Relaxed structures from a DFT study of these cases:
- tetrakis(dimethylamido)zirconium adsorbed on a full inhibitor layer of bis(dimethylamino)dimethylsilane (bound by SiMe2(NMe2)2 → SiC4H12N* + C2H6N*; 1.1 per nm²) on bare TiN(100)
- the reaction [C4H12NSi]* + Zr(NMe2)4 → NMe2* + [C4H12NSi]Zr(NMe2)3* (Zr(NMe2)4 = tetrakis(dimethylamido)zirconium) at a full inhibitor layer of bis(dimethylamino)dimethylsilane (bound by SiMe2(NMe2)2 → SiC4H12N* + C2H6N*; 1.1 per nm²) on bare TiN(100)
- tetrakis(dimethylamido)zirconium adsorbed on a full inhibitor layer of bis(dimethylamino)dimethylsilane (bound by SiMe2(NMe2)2 → SiC4H12N* + C2H6N*; 1.1 per nm²), less one molecule per cell, on bare TiN(100)
- the reaction Zr(NMe2)4 → C8H23N4Zr* + H* (by C-H scission, on the surface's metal atoms; Zr(NMe2)4 = tetrakis(dimethylamido)zirconium) at a full inhibitor layer of bis(dimethylamino)dimethylsilane (bound by SiMe2(NMe2)2 → SiC4H12N* + C2H6N*; 1.1 per nm²), less one molecule per cell, on bare TiN(100)

They can include metastable forms and reference structures, such as a clean host or a free molecule. Learned potentials proposed many of the starting structures, and made any amorphous part.

A slab (C20H60N88Si2Ti80Zr), relaxed in r2SCAN+rVV10 with the first 80 atoms held:
251
Lattice="13.3585 0 0 0 13.3585 0 0 0 30" pbc="T T F"
N 0 0 6
N 6.679 0 6
Ti 4.676 0.668 6
Ti 11.355 0.668 6
N 2.672 1.336 6
N 9.351 1.336 6
Ti 0.668 2.004 6
Ti 7.347 2.004 6
N 5.343 2.672 6
N 12.023 2.672 6
Ti 3.34 3.34 6
Ti 10.019 3.34 6
N 1.336 4.008 6
N 8.015 4.008 6
Ti 6.011 4.676 6
Ti 12.691 4.676 6
N 4.008 5.343 6
N 10.687 5.343 6
Ti 2.004 6.011 6
Ti 8.683 6.011 6
N 0 6.679 6
N 6.679 6.679 6
Ti 4.676 7.347 6
Ti 11.355 7.347 6
N 2.672 8.015 6
N 9.351 8.015 6
Ti 0.668 8.683 6
Ti 7.347 8.683 6
N 5.343 9.351 6
N 12.023 9.351 6
Ti 3.34 10.019 6
Ti 10.019 10.019 6
N 1.336 10.687 6
N 8.015 10.687 6
Ti 6.011 11.355 6
Ti 12.691 11.355 6
N 4.008 12.023 6
N 10.687 12.023 6
Ti 2.004 12.691 6
Ti 8.683 12.691 6
Ti 0 0 8.112
Ti 6.679 0 8.112
N 4.676 0.668 8.112
N 11.355 0.668 8.112
Ti 2.672 1.336 8.112
Ti 9.351 1.336 8.112
N 0.668 2.004 8.112
N 7.347 2.004 8.112
Ti 5.343 2.672 8.112
Ti 12.023 2.672 8.112
N 3.34 3.34 8.112
N 10.019 3.34 8.112
Ti 1.336 4.008 8.112
Ti 8.015 4.008 8.112
N 6.011 4.676 8.112
N 12.691 4.676 8.112
Ti 4.008 5.343 8.112
Ti 10.687 5.343 8.112
N 2.004 6.011 8.112
N 8.683 6.011 8.112
Ti 0 6.679 8.112
Ti 6.679 6.679 8.112
N 4.676 7.347 8.112
N 11.355 7.347 8.112
Ti 2.672 8.015 8.112
Ti 9.351 8.015 8.112
N 0.668 8.683 8.112
N 7.347 8.683 8.112
Ti 5.343 9.351 8.112
Ti 12.023 9.351 8.112
N 3.34 10.019 8.112
N 10.019 10.019 8.112
Ti 1.336 10.687 8.112
Ti 8.015 10.687 8.112
N 6.011 11.355 8.112
N 12.691 11.355 8.112
Ti 4.008 12.023 8.112
Ti 10.687 12.023 8.112
N 2.004 12.691 8.112
N 8.683 12.691 8.112
Ti 4.672 0.668 10.108
Ti 11.349 0.672 10.217
N 2.678 1.333 10.235
Ti 0.662 1.965 10.221
Ti 7.358 1.995 10.221
N 5.343 2.657 10.243
N 12.024 2.675 10.242
Ti 3.342 3.316 10.235
Ti 10.011 3.319 10.241
N 1.329 4.001 10.239
N 8.015 4.007 10.24
Ti 6.003 4.659 10.221
Ti 12.667 4.699 10.247
N 4.008 5.345 10.241
Ti 2.004 6.017 10.22
Ti 8.717 6.01 10.234
N 0.004 6.679 10.226
N 6.681 6.668 10.24
Ti 11.36 7.336 10.243
Ti 4.683 7.379 10.206
N 2.676 8.023 10.232
N 9.344 8.018 10.233
Ti 0.66 8.673 10.218
Ti 7.317 8.687 10.207
N 12.029 9.364 10.23
Ti 3.379 10.02 10.219
Ti 10.024 10.01 10.213
N 1.345 10.691 10.238
N 8.015 10.696 10.232
Ti 5.995 11.337 10.223
Ti 12.699 11.398 10.208
N 4.008 12.034 10.243
N 10.68 12.026 10.229
Ti 2.005 12.713 10.236
Ti 8.685 12.734 10.212
N 6.666 13.356 10.25
N 13.357 0.004 10.26
N 9.35 1.34 10.263
N 10.684 5.332 10.256
N 5.347 9.353 10.255
Ti 2.577 1.37 12.249
Ti 5.351 2.735 12.248
Ti 12.042 2.66 12.23
Ti 1.346 4.014 12.216
Ti 8.007 4.001 12.223
Ti 3.99 5.339 12.227
Ti 0.11 6.654 12.233
Ti 6.67 6.653 12.223
Ti 2.694 8.042 12.219
Ti 9.271 8.06 12.211
Ti 12.053 9.452 12.201
Ti 1.335 10.698 12.211
Ti 8.007 10.69 12.208
Ti 3.999 11.927 12.247
Ti 10.663 12.032 12.219
Ti 6.732 13.346 12.241
N 11.351 0.665 12.303
N 7.332 2.001 12.35
Ti 10.641 5.251 12.333
N 4.677 7.329 12.347
N 8.661 12.679 12.324
N 0.668 2.013 12.362
N 3.339 3.333 12.409
N 10.019 3.326 12.427
N 6.007 4.664 12.403
N 12.699 4.681 12.395
N 2.023 6.023 12.396
N 8.677 6.018 12.381
N 0.675 8.699 12.367
N 7.363 8.671 12.355
N 3.339 10.024 12.366
N 10.014 10.026 12.373
N 6.016 11.371 12.365
N 12.681 11.351 12.366
N 2.025 12.69 12.367
Ti 9.344 1.329 12.539
Ti 5.385 9.338 12.505
Ti 13.338 13.322 12.516
N 11.375 7.4 12.64
N 4.731 0.682 13.01
Si 11.493 7.24 14.35
H 1.801 0.938 14.533
N 9.355 0.973 14.523
N 5.446 9.317 14.506
N 13.278 13.33 14.528
Si 4.254 0.496 14.626
H 6.738 2.289 14.555
H 0.634 6.544 14.585
H 12.388 1.861 14.717
N 10.739 5.669 14.737
H 7.301 10.27 14.74
H 10.673 12.662 14.68
H 3.531 8.507 14.769
H 0.607 11.359 14.765
H 3.06 11.732 14.845
H 8.947 12.267 14.82
H 2.653 2.469 14.893
H 5.199 3.145 14.859
H 12.563 4.638 14.933
H 8.803 6.497 14.916
H 4.787 11.379 14.887
C 13.248 7.207 15.048
H 0.307 8.215 15.034
H 9.593 8.778 15.03
C 2.665 1.391 15.064
H 9.138 2.96 15.052
H 11.156 9.562 15.144
C 9.697 13.033 15.061
H 3.444 5.356 15.199
C 4.025 12.1 15.211
C 12.765 1.04 15.337
C 5.979 2.518 15.313
C 4.483 8.616 15.302
C 10.638 8.61 15.306
C 6.63 9.581 15.269
H 11.138 3.717 15.394
C 11.597 4.701 15.43
H 8.915 4.805 15.363
C 9.438 5.763 15.41
C 0.247 12.206 15.36
C 9.35 2 15.523
H 7.217 8.667 15.492
H 7.156 0.144 15.561
H 4.824 7.6 15.572
N 5.38 1.276 15.857
H 1.369 4.296 15.891
H 12.732 11.846 15.938
H 11.937 0.71 15.98
H 0.169 1.472 16.014
H 2.355 1.183 16.106
H 10.312 2.093 16.053
H 6.468 3.093 16.11
H 13.175 6.877 16.09
H 1.031 12.444 16.103
H 4.918 5.125 16.155
C 3.832 5.218 16.225
H 4.264 9.144 16.249
H 6.397 10.05 16.244
H 9.799 13.056 16.155
H 8.595 1.846 16.313
H 3.966 12.049 16.303
C 6.444 0.38 16.36
H 10.671 8.392 16.379
H 11.748 4.971 16.487
H 9.551 6.038 16.468
H 6.007 12.814 16.734
H 3.612 6.145 16.774
N 3.23 4.071 16.865
C 1.786 4.213 16.908
H 6.985 0.869 17.172
Zr 4.09 2.305 17.449
H 1.314 3.348 17.381
H 1.484 5.115 17.46
H 2.712 12.647 17.912
H 6.103 4.629 17.972
H 7.515 3.679 18.472
N 2.81 1.251 18.637
N 5.643 2.718 18.724
C 6.465 3.91 18.71
H 1.217 13.223 18.652
C 2.314 13.258 18.724
H 7.108 1.474 19.616
H 2.715 3.114 19.62
C 2.317 2.094 19.71
H 1.219 2.171 19.698
H 6.455 4.413 19.688
H 2.597 12.783 19.675
H 5.435 0.906 19.77
C 6.066 1.799 19.762
H 2.62 1.717 20.697
H 6.008 2.262 20.759

A slab (C14H42N86SiTi80Zr), relaxed in r2SCAN+rVV10 with the first 80 atoms held:
224
Lattice="13.3585 0 0 0 13.3585 0 0 0 25" pbc="T T F"
N 0 0 6
N 6.679 0 6
Ti 4.676 0.668 6
Ti 11.355 0.668 6
N 2.672 1.336 6
N 9.351 1.336 6
Ti 0.668 2.004 6
Ti 7.347 2.004 6
N 5.343 2.672 6
N 12.023 2.672 6
Ti 3.34 3.34 6
Ti 10.019 3.34 6
N 1.336 4.008 6
N 8.015 4.008 6
Ti 6.011 4.676 6
Ti 12.691 4.676 6
N 4.008 5.343 6
N 10.687 5.343 6
Ti 2.004 6.011 6
Ti 8.683 6.011 6
N 0 6.679 6
N 6.679 6.679 6
Ti 4.676 7.347 6
Ti 11.355 7.347 6
N 2.672 8.015 6
N 9.351 8.015 6
Ti 0.668 8.683 6
Ti 7.347 8.683 6
N 5.343 9.351 6
N 12.023 9.351 6
Ti 3.34 10.019 6
Ti 10.019 10.019 6
N 1.336 10.687 6
N 8.015 10.687 6
Ti 6.011 11.355 6
Ti 12.691 11.355 6
N 4.008 12.023 6
N 10.687 12.023 6
Ti 2.004 12.691 6
Ti 8.683 12.691 6
Ti 0 0 8.112
Ti 6.679 0 8.112
N 4.676 0.668 8.112
N 11.355 0.668 8.112
Ti 2.672 1.336 8.112
Ti 9.351 1.336 8.112
N 0.668 2.004 8.112
N 7.347 2.004 8.112
Ti 5.343 2.672 8.112
Ti 12.023 2.672 8.112
N 3.34 3.34 8.112
N 10.019 3.34 8.112
Ti 1.336 4.008 8.112
Ti 8.015 4.008 8.112
N 6.011 4.676 8.112
N 12.691 4.676 8.112
Ti 4.008 5.343 8.112
Ti 10.687 5.343 8.112
N 2.004 6.011 8.112
N 8.683 6.011 8.112
Ti 0 6.679 8.112
Ti 6.679 6.679 8.112
N 4.676 7.347 8.112
N 11.355 7.347 8.112
Ti 2.672 8.015 8.112
Ti 9.351 8.015 8.112
N 0.668 8.683 8.112
N 7.347 8.683 8.112
Ti 5.343 9.351 8.112
Ti 12.023 9.351 8.112
N 3.34 10.019 8.112
N 10.019 10.019 8.112
Ti 1.336 10.687 8.112
Ti 8.015 10.687 8.112
N 6.011 11.355 8.112
N 12.691 11.355 8.112
Ti 4.008 12.023 8.112
Ti 10.687 12.023 8.112
N 2.004 12.691 8.112
N 8.683 12.691 8.112
Ti 4.697 0.661 10.204
Ti 11.361 0.688 10.222
N 2.675 1.333 10.232
N 9.357 1.343 10.236
Ti 0.647 2.014 10.215
Ti 7.343 1.99 10.235
N 5.346 2.667 10.232
Ti 3.345 3.327 10.219
Ti 10.052 3.352 10.244
N 1.325 4.012 10.242
N 8.02 4.007 10.228
Ti 6.006 4.67 10.217
N 10.686 5.346 10.238
N 4.002 5.352 10.231
Ti 1.979 6.017 10.215
Ti 8.711 6.014 10.22
N 6.68 6.68 10.229
Ti 11.38 7.319 10.247
Ti 4.676 7.375 10.197
N 2.668 8.018 10.23
N 9.348 8.02 10.232
Ti 0.656 8.662 10.231
Ti 7.306 8.702 10.215
N 12.023 9.346 10.238
Ti 3.377 10.015 10.228
Ti 10.022 10.009 10.214
N 1.34 10.679 10.238
N 8.017 10.686 10.235
Ti 6.004 11.354 10.239
Ti 12.69 11.356 10.204
N 4.011 12.025 10.237
N 10.684 12.027 10.239
Ti 2.015 12.691 10.222
Ti 8.663 12.697 10.232
N 0 13.356 10.23
N 6.679 13.354 10.244
N 12.024 2.679 10.257
N 0.001 6.672 10.265
N 5.343 9.355 10.259
Ti 12.661 4.687 10.355
Ti 2.596 1.354 12.21
Ti 9.367 1.353 12.224
Ti 5.351 2.764 12.228
Ti 1.384 4.008 12.226
Ti 7.999 3.999 12.214
Ti 4.001 5.349 12.208
Ti 6.67 6.669 12.209
Ti 2.685 8.033 12.215
Ti 9.342 8.041 12.216
Ti 12.022 9.361 12.225
Ti 1.315 10.687 12.219
Ti 8.018 10.677 12.222
Ti 3.97 11.933 12.236
Ti 10.679 12.024 12.226
Ti 0.004 13.329 12.216
N 0.685 1.993 12.331
Ti 10.599 5.367 12.335
N 2.026 6.016 12.329
N 8.638 6.033 12.312
N 4.666 7.33 12.326
N 6.014 11.362 12.348
Ti 6.807 13.345 12.315
N 11.363 0.65 12.377
N 7.347 2.012 12.375
Ti 12.062 2.623 12.387
N 3.336 3.341 12.394
N 10.002 3.331 12.385
N 6.006 4.686 12.399
Ti 0.045 6.694 12.4
N 11.343 7.37 12.376
N 0.673 8.696 12.386
N 7.351 8.681 12.36
N 3.334 10.018 12.374
N 10.021 10.018 12.39
N 12.688 11.35 12.382
N 2.002 12.687 12.384
N 8.709 12.687 12.401
N 12.675 4.678 12.522
Ti 5.366 9.33 12.533
N 4.654 0.677 12.699
Si 4.902 0.547 14.406
N 5.321 9.175 14.534
H 8.99 3.759 14.606
H 9.081 7.313 14.558
N 6.607 0.06 14.66
N 12.343 2.581 14.665
H 8.078 5.282 14.711
N 10.175 5.507 14.653
N 0.242 6.476 14.657
H 3.231 9.044 14.677
H 0.16 0.813 14.801
H 1.08 2.317 14.82
Zr 12.19 4.793 14.799
H 2.362 6.284 14.814
H 10.83 7.511 14.827
H 3.92 11.59 14.769
H 7.362 2.026 14.864
H 5.205 3.02 14.895
H 1.496 4.769 14.882
H 7.392 9.2 14.893
H 6.193 11.343 14.861
H 10.262 2.494 15.023
C 8.985 4.758 15.048
H 12.583 8.301 14.971
H 8.549 0.731 15.08
H 11.083 0.937 15.079
C 9.97 6.893 15.067
H 7.896 11.81 15.056
H 2.764 12.878 15.148
C 0.148 1.859 15.16
H 3.575 2.468 15.235
C 1.437 5.833 15.191
C 4.133 8.707 15.199
C 3.818 12.597 15.2
C 7.513 1.033 15.279
C 11.179 2.001 15.341
C 4.627 2.177 15.296
H 4.104 7.6 15.26
H 0.938 8.347 15.35
C 6.47 8.805 15.323
C 6.859 12.103 15.266
C 0.039 7.717 15.402
H 6.591 7.703 15.395
H 8.908 4.644 16.138
H 9.759 6.979 16.141
H 4.064 9.078 16.236
H 0.151 1.814 16.256
H 1.448 5.86 16.287
H 4.096 12.49 16.254
H 7.38 1.067 16.369
H 4.895 2.083 16.353
H 11.258 2.089 16.434
H 6.387 9.175 16.359
H 6.741 12.141 16.358
H 13.172 7.523 16.461
N 12.202 4.727 16.922
H 0.749 3.8 17
H 10.332 5.58 17.386
C 13.303 4.138 17.658
C 11.2 5.146 17.877
H 12.978 3.265 18.25
H 0.388 4.853 18.372
H 10.845 4.301 18.491
H 11.593 5.898 18.582

A slab (C14H42N86SiTi80Zr), relaxed in r2SCAN+rVV10 with the first 80 atoms held:
224
Lattice="13.3585 0 0 0 13.3585 0 0 0 25" pbc="T T F"
N 0 0 6
N 6.679 0 6
Ti 4.676 0.668 6
Ti 11.355 0.668 6
N 2.672 1.336 6
N 9.351 1.336 6
Ti 0.668 2.004 6
Ti 7.347 2.004 6
N 5.343 2.672 6
N 12.023 2.672 6
Ti 3.34 3.34 6
Ti 10.019 3.34 6
N 1.336 4.008 6
N 8.015 4.008 6
Ti 6.011 4.676 6
Ti 12.691 4.676 6
N 4.008 5.343 6
N 10.687 5.343 6
Ti 2.004 6.011 6
Ti 8.683 6.011 6
N 0 6.679 6
N 6.679 6.679 6
Ti 4.676 7.347 6
Ti 11.355 7.347 6
N 2.672 8.015 6
N 9.351 8.015 6
Ti 0.668 8.683 6
Ti 7.347 8.683 6
N 5.343 9.351 6
N 12.023 9.351 6
Ti 3.34 10.019 6
Ti 10.019 10.019 6
N 1.336 10.687 6
N 8.015 10.687 6
Ti 6.011 11.355 6
Ti 12.691 11.355 6
N 4.008 12.023 6
N 10.687 12.023 6
Ti 2.004 12.691 6
Ti 8.683 12.691 6
Ti 0 0 8.112
Ti 6.679 0 8.112
N 4.676 0.668 8.112
N 11.355 0.668 8.112
Ti 2.672 1.336 8.112
Ti 9.351 1.336 8.112
N 0.668 2.004 8.112
N 7.347 2.004 8.112
Ti 5.343 2.672 8.112
Ti 12.023 2.672 8.112
N 3.34 3.34 8.112
N 10.019 3.34 8.112
Ti 1.336 4.008 8.112
Ti 8.015 4.008 8.112
N 6.011 4.676 8.112
N 12.691 4.676 8.112
Ti 4.008 5.343 8.112
Ti 10.687 5.343 8.112
N 2.004 6.011 8.112
N 8.683 6.011 8.112
Ti 0 6.679 8.112
Ti 6.679 6.679 8.112
N 4.676 7.347 8.112
N 11.355 7.347 8.112
Ti 2.672 8.015 8.112
Ti 9.351 8.015 8.112
N 0.668 8.683 8.112
N 7.347 8.683 8.112
Ti 5.343 9.351 8.112
Ti 12.023 9.351 8.112
N 3.34 10.019 8.112
N 10.019 10.019 8.112
Ti 1.336 10.687 8.112
Ti 8.015 10.687 8.112
N 6.011 11.355 8.112
N 12.691 11.355 8.112
Ti 4.008 12.023 8.112
Ti 10.687 12.023 8.112
N 2.004 12.691 8.112
N 8.683 12.691 8.112
N 0.001 0.008 10.233
Ti 4.696 0.667 10.213
Ti 11.363 0.685 10.206
N 2.673 1.338 10.244
N 9.356 1.34 10.227
Ti 0.657 2.039 10.243
Ti 7.341 1.989 10.237
N 5.34 2.669 10.238
Ti 3.326 3.334 10.232
Ti 10.056 3.354 10.214
N 8.021 4.007 10.234
Ti 6 4.667 10.227
N 10.695 5.34 10.237
N 3.999 5.351 10.237
Ti 1.971 5.995 10.226
Ti 8.708 6.011 10.223
N 6.681 6.675 10.235
Ti 11.377 7.311 10.225
Ti 4.676 7.37 10.204
N 2.667 8.013 10.229
N 9.347 8.013 10.24
Ti 0.657 8.668 10.212
Ti 7.303 8.695 10.212
N 12.019 9.348 10.233
Ti 3.377 10.017 10.228
Ti 10.019 10.006 10.213
N 1.342 10.684 10.235
N 8.016 10.682 10.234
Ti 6.004 11.349 10.236
Ti 12.69 11.36 10.205
N 4.009 12.03 10.243
N 10.682 12.024 10.233
Ti 2.007 12.701 10.228
Ti 8.66 12.695 10.232
N 6.677 13.351 10.246
N 12.027 2.68 10.253
N 1.331 4.012 10.262
Ti 12.692 4.685 10.307
N 0 6.678 10.26
N 5.342 9.351 10.258
Ti 9.358 1.348 12.219
Ti 2.59 1.356 12.234
Ti 5.378 2.762 12.243
Ti 8.02 4.009 12.214
Ti 4.006 5.348 12.224
Ti 6.68 6.66 12.221
Ti 2.68 8.035 12.209
Ti 9.354 8.011 12.222
Ti 12.009 9.375 12.22
Ti 1.312 10.695 12.214
Ti 8.021 10.667 12.22
Ti 3.972 11.936 12.235
Ti 10.676 12.023 12.218
Ti 13.352 13.333 12.224
N 11.349 0.649 12.322
N 10.004 3.328 12.293
N 2.008 6.043 12.324
N 4.664 7.325 12.325
N 11.337 7.369 12.317
N 0.667 8.72 12.326
N 7.353 8.675 12.35
N 6.013 11.352 12.332
Ti 6.81 13.326 12.324
N 0.67 1.997 12.381
N 7.356 2.008 12.386
Ti 12.016 2.625 12.4
N 3.352 3.336 12.361
Ti 1.366 4.039 12.418
N 6.014 4.685 12.396
Ti 10.656 5.327 12.352
N 8.673 6.017 12.381
Ti -0.001 6.75 12.435
N 3.336 10.018 12.385
N 10.017 10.01 12.38
N 12.683 11.357 12.383
N 2.002 12.692 12.39
N 8.709 12.676 12.4
N 12.697 4.69 12.479
Ti 5.368 9.315 12.563
N 4.66 0.662 12.711
H 10.731 5.028 14.17
Si 4.981 0.648 14.417
H 9.944 1.501 14.542
N 13.276 6.945 14.539
N 5.4 9.15 14.534
H 2.106 2.107 14.649
N 11.804 2.489 14.562
N 1.509 4.172 14.621
H 2.38 6.082 14.626
H 0.056 1.099 14.657
H 5.905 2.992 14.671
H 3.563 4.773 14.691
H 1.849 7.82 14.67
N 6.603 13.294 14.662
H 9.846 3.273 14.768
H 11.186 7.392 14.754
H 7.464 8.83 14.793
H 3.345 9.469 14.815
H 5.939 11.27 14.811
H 11.8 0.394 14.86
H 7.695 1.734 14.917
Zr 12.624 4.771 14.899
C 10.425 2.386 15.01
H 4.18 2.92 15.015
C 2.558 5.1 15.033
H 7.668 11.525 15.046
H 3.684 11.941 15.006
C 12.427 1.271 15.088
C 5.112 2.379 15.12
H 0.52 8.871 15.143
C 0.878 7.831 15.173
C 6.672 11.946 15.241
H 2.737 0.032 15.314
H 8.557 0.243 15.319
C 1.735 2.902 15.318
C 12.031 6.912 15.253
C 6.519 8.67 15.312
C 4.205 9.045 15.335
C 7.594 0.753 15.371
C 3.745 12.974 15.37
H 6.434 7.588 15.527
H 3.973 7.994 15.588
H 0.83 2.534 15.79
H 10.359 2.198 16.093
H 2.474 3.013 16.117
H 2.626 5.188 16.126
H 12.537 1.309 16.183
H 5.352 2.329 16.187
H 1.051 7.558 16.223
H 12.133 7.235 16.294
H 6.572 9.174 16.291
H 4.314 9.577 16.296
H 6.544 11.983 16.331
H 7.335 0.869 16.433
H 4.035 12.916 16.424
H 10.805 4.764 16.493
N 12.852 4.477 16.935
C 11.477 4.603 17.359
H 1.418 4.237 17.702
H 11.109 3.703 17.877
C 0.385 4.293 18.043
H 11.314 5.472 18.017
H 0.167 3.371 18.607
H 0.316 5.125 18.762

A slab (C14H42N86SiTi80Zr), relaxed in r2SCAN+rVV10 with the first 80 atoms held:
224
Lattice="13.3585 0 0 0 13.3585 0 0 0 25" pbc="T T F"
N 0 0 6
N 6.679 0 6
Ti 4.676 0.668 6
Ti 11.355 0.668 6
N 2.672 1.336 6
N 9.351 1.336 6
Ti 0.668 2.004 6
Ti 7.347 2.004 6
N 5.343 2.672 6
N 12.023 2.672 6
Ti 3.34 3.34 6
Ti 10.019 3.34 6
N 1.336 4.008 6
N 8.015 4.008 6
Ti 6.011 4.676 6
Ti 12.691 4.676 6
N 4.008 5.343 6
N 10.687 5.343 6
Ti 2.004 6.011 6
Ti 8.683 6.011 6
N 0 6.679 6
N 6.679 6.679 6
Ti 4.676 7.347 6
Ti 11.355 7.347 6
N 2.672 8.015 6
N 9.351 8.015 6
Ti 0.668 8.683 6
Ti 7.347 8.683 6
N 5.343 9.351 6
N 12.023 9.351 6
Ti 3.34 10.019 6
Ti 10.019 10.019 6
N 1.336 10.687 6
N 8.015 10.687 6
Ti 6.011 11.355 6
Ti 12.691 11.355 6
N 4.008 12.023 6
N 10.687 12.023 6
Ti 2.004 12.691 6
Ti 8.683 12.691 6
Ti 0 0 8.112
Ti 6.679 0 8.112
N 4.676 0.668 8.112
N 11.355 0.668 8.112
Ti 2.672 1.336 8.112
Ti 9.351 1.336 8.112
N 0.668 2.004 8.112
N 7.347 2.004 8.112
Ti 5.343 2.672 8.112
Ti 12.023 2.672 8.112
N 3.34 3.34 8.112
N 10.019 3.34 8.112
Ti 1.336 4.008 8.112
Ti 8.015 4.008 8.112
N 6.011 4.676 8.112
N 12.691 4.676 8.112
Ti 4.008 5.343 8.112
Ti 10.687 5.343 8.112
N 2.004 6.011 8.112
N 8.683 6.011 8.112
Ti 0 6.679 8.112
Ti 6.679 6.679 8.112
N 4.676 7.347 8.112
N 11.355 7.347 8.112
Ti 2.672 8.015 8.112
Ti 9.351 8.015 8.112
N 0.668 8.683 8.112
N 7.347 8.683 8.112
Ti 5.343 9.351 8.112
Ti 12.023 9.351 8.112
N 3.34 10.019 8.112
N 10.019 10.019 8.112
Ti 1.336 10.687 8.112
Ti 8.015 10.687 8.112
N 6.011 11.355 8.112
N 12.691 11.355 8.112
Ti 4.008 12.023 8.112
Ti 10.687 12.023 8.112
N 2.004 12.691 8.112
N 8.683 12.691 8.112
N 6.682 0.005 10.247
Ti 4.699 0.661 10.232
Ti 11.363 0.689 10.218
N 2.68 1.34 10.235
N 9.356 1.341 10.237
Ti 0.657 2.013 10.216
Ti 7.353 2.023 10.243
N 5.348 2.67 10.244
N 12.024 2.678 10.248
Ti 10.032 3.349 10.232
Ti 3.359 3.364 10.224
N 1.327 4.012 10.248
N 8.018 4.009 10.249
Ti 6.003 4.673 10.23
N 4.006 5.349 10.231
N 10.682 5.345 10.215
Ti 2.004 6.005 10.23
Ti 8.692 5.984 10.211
N 6.676 6.682 10.233
Ti 4.659 7.336 10.212
Ti 11.372 7.327 10.236
N 2.664 8.014 10.238
N 9.341 8.016 10.23
Ti 0.652 8.654 10.235
Ti 7.299 8.705 10.216
N 12.021 9.346 10.236
Ti 3.382 10.011 10.227
Ti 10.023 10.015 10.21
N 1.341 10.673 10.238
N 8.015 10.687 10.234
Ti 6.003 11.355 10.237
Ti 12.689 11.353 10.205
N 4.01 12.023 10.234
N 10.683 12.028 10.237
Ti 2.012 12.685 10.22
Ti 8.658 12.698 10.234
N 0.001 13.355 10.229
Ti 12.663 4.689 10.333
N 0.001 6.67 10.266
N 5.339 9.347 10.257
Ti 2.594 1.349 12.208
Ti 9.371 1.35 12.226
Ti 5.365 2.77 12.244
Ti 1.375 4.015 12.236
Ti 6.67 6.669 12.216
Ti 2.672 8.022 12.229
Ti 9.342 8.045 12.208
Ti 12.019 9.358 12.226
Ti 1.311 10.686 12.218
Ti 8.015 10.676 12.221
Ti 3.97 11.934 12.234
Ti 10.68 12.023 12.224
Ti 0.003 13.329 12.215
N 0.687 1.992 12.339
N 10.027 3.316 12.324
Ti 10.597 5.366 12.281
N 2.006 6.015 12.344
N 8.644 6.062 12.255
N 4.665 7.339 12.303
N 6.013 11.36 12.343
Ti 6.804 13.34 12.318
N 11.364 0.647 12.364
N 7.359 2.019 12.39
Ti 12.068 2.625 12.374
N 3.336 3.331 12.365
Ti 8.038 4.01 12.44
N 6.024 4.686 12.368
Ti 4.001 5.359 12.435
Ti 0 6.682 12.411
N 11.328 7.366 12.373
N 0.665 8.693 12.386
N 7.347 8.685 12.362
N 3.33 10.015 12.367
N 10.018 10.019 12.386
N 12.688 11.349 12.382
N 2.001 12.685 12.381
N 8.71 12.685 12.4
N 12.661 4.674 12.503
Ti 5.36 9.326 12.553
N 4.658 0.672 12.669
H 4.053 5.342 14.21
Si 4.888 0.539 14.386
C 8.67 4.521 14.543
N 9.956 5.279 14.534
H 9.028 7.189 14.493
N 5.288 9.15 14.526
N 6.587 0.038 14.647
N 12.255 2.595 14.626
N 0.026 6.503 14.664
H 3.19 9.095 14.668
H 3.884 11.575 14.727
Zr 11.985 4.786 14.802
H 2.157 6.28 14.843
H 6.161 11.324 14.847
H 0.12 0.882 14.917
H 7.348 2.004 14.871
H 0.993 2.416 14.856
H 10.163 2.445 14.865
H 5.137 3.035 14.875
H 12.323 8.314 14.897
H 7.358 9.14 14.901
H 11.033 0.911 14.999
H 1.268 4.805 14.995
H 7.897 5.166 14.981
H 8.52 0.702 15.119
C 9.775 6.621 15.079
H 10.706 7.193 15.07
H 7.866 11.781 15.056
H 2.743 12.873 15.117
C 0.067 1.95 15.202
C 11.076 1.982 15.245
H 3.542 2.436 15.233
H 8.756 3.659 15.217
C 1.219 5.885 15.243
H 4.014 7.617 15.241
C 4.077 8.718 15.19
C 3.795 12.583 15.159
C 7.482 1.01 15.289
C 4.6 2.162 15.269
H 0.682 8.422 15.27
C 6.425 8.784 15.341
C 6.828 12.08 15.256
C 13.158 7.774 15.351
H 6.511 7.687 15.461
H 9.39 6.593 16.105
H 4.025 9.098 16.224
H 4.079 12.466 16.21
H 0.039 1.986 16.299
H 4.89 2.068 16.321
H 11.088 2.09 16.339
H 1.226 5.977 16.335
H 6.702 12.122 16.346
H 7.317 1.043 16.374
H 12.935 7.624 16.417
H 6.342 9.202 16.357
N 11.839 4.659 16.898
H 9.741 4.795 17.061
H 0.513 4.155 17.208
C 10.625 4.702 17.691
C 12.95 4.326 17.768
H 12.745 3.409 18.345
H 10.509 3.781 18.284
H 10.63 5.537 18.41
H 13.154 5.121 18.504
